Relaxed structures from a DFT study of these cases:
- solid Sn(tBu)Cl3; molecular crystal, 2 formula units per primitive cell
- gaseous Sn(tBu)Cl3; 2 formula units per primitive cell

They can include metastable forms, forms that only their symmetry keeps from distorting, and reference structures, such as a clean host or a free molecule. Many lattices were held, and may come from another functional.

The crystal (SnC4H9Cl3), relaxed in rev-vdW-DF2 with the lattice free:
{"group": "P2_1/m", "cell": {"a": 6.256, "b": 10.06, "c": 7.685, "beta": 112.58}, "sites": [["C", "2e", 0.0513, 0.25, 0.7058], ["C", "2e", 0.2052, 0.75, 0.419], ["C", "4f", 0.176, 0.1243, 0.6867], ["Cl", "2e", 0.2652, 0.75, 0.9264], ["Cl", "4f", 0.283, 0.0686, 0.1963], ["H", "2e", 0.2199, 0.75, 0.5671], ["H", "4f", 0.0913, 0.033, 0.7068], ["H", "4f", 0.173, 0.1228, 0.5416], ["H", "4f", 0.2955, 0.6608, 0.3995], ["H", "4f", 0.3585, 0.1227, 0.7845], ["Sn", "2e", 0.0748, 0.25, 0.0062]]}

A free molecule (4 C, 3 Cl, 9 H and 1 Sn atoms), relaxed in rev-vdW-DF2:
17
pbc="F F F"
H -0.435 2.171 -0.219
H 0.199 1.568 -1.769
H 1.299 1.765 -0.384
H 0.805 -1.993 -0.573
H 0.937 -0.911 -1.98
H 2.03 -0.691 -0.592
H -1.688 -1.41 -0.337
H -2.197 0.298 -0.192
H -1.579 -0.322 -1.741
Cl -1.35 1.314 3.008
Cl 2.302 0.459 2.662
Cl -0.278 -2.284 2.702
C 0.279 1.466 -0.671
C 1 -0.953 -0.877
C -1.455 -0.379 -0.644
C -0.024 0.018 -0.294
Sn 0.153 -0.116 1.902
